Relaxed surfaces of TlGaSe2 (P41212)

Miller indices refer to the conventional cell with roughly a = 7.6 Å, c = 30.6 Å. A slab's termination, or an adsorbate's site, needn't be the most stable one. Unless it was free, the lattice is the bulk crystal's, which may come from another functional.

A (001) slab (16 Ga, 32 Se and 16 Tl atoms), relaxed in r2SCAN+rVV10:
64
Lattice="7.6183 0 0 0 7.6183 0 0 0 42.9822" pbc="T T F"
Se 6.803 2.879 7.219
Se 6.544 6.616 7.169
Tl 2.385 2.942 7.914
Tl 3.251 6.6 8.024
Ga 6.661 0.911 8.579
Ga 6.65 4.777 8.69
Se 1.042 0.983 9.941
Se 4.658 1.018 9.948
Se 0.989 4.656 10.128
Se 4.667 4.664 10.1
Ga 0.979 6.683 11.395
Ga 4.8 6.689 11.386
Tl 6.667 2.674 12.038
Tl 2.846 2.616 12.199
Se 6.694 6.879 12.848
Se 2.886 6.858 12.857
Se 4.795 3.051 14.831
Se 0.923 3.054 14.87
Tl 0.931 6.444 15.501
Tl 4.812 6.53 15.659
Ga 2.883 2.882 16.262
Ga 6.642 2.879 16.364
Se 2.805 0.853 17.534
Se 6.754 0.87 17.676
Se 2.788 4.842 17.664
Se 6.765 4.821 17.807
Ga 4.742 0.975 18.982
Ga 4.738 4.743 19.078
Tl 1.1 2.824 19.681
Tl 1.183 6.692 19.844
Se 4.558 2.828 20.504
Se 4.567 6.695 20.481
Se 0.749 0.981 22.478
Se 0.758 4.732 22.501
Tl 4.992 4.735 23.139
Tl 4.91 0.985 23.301
Ga 0.929 6.685 23.905
Ga 0.933 2.834 24
Se 2.956 6.607 25.175
Se 2.945 2.939 25.306
Se 6.597 6.585 25.318
Se 6.614 2.956 25.448
Ga 2.833 0.93 26.618
Ga 6.692 0.927 26.72
Tl 1.003 4.898 27.324
Tl 4.74 4.983 27.481
Se 4.732 0.755 28.112
Se 0.986 0.758 28.152
Se 2.885 4.548 30.134
Se 6.695 4.57 30.125
Tl 6.655 1.193 30.784
Tl 2.858 1.135 30.944
Ga 0.991 4.739 31.597
Ga 4.788 4.744 31.587
Se 0.858 6.764 32.882
Se 4.798 6.772 32.854
Se 0.848 2.791 33.035
Se 4.851 2.826 33.041
Ga 2.841 6.65 34.292
Ga 2.852 2.898 34.403
Tl 7.06 4.828 34.958
Tl 6.195 0.867 35.068
Se 2.994 0.931 35.764
Se 2.735 4.812 35.813
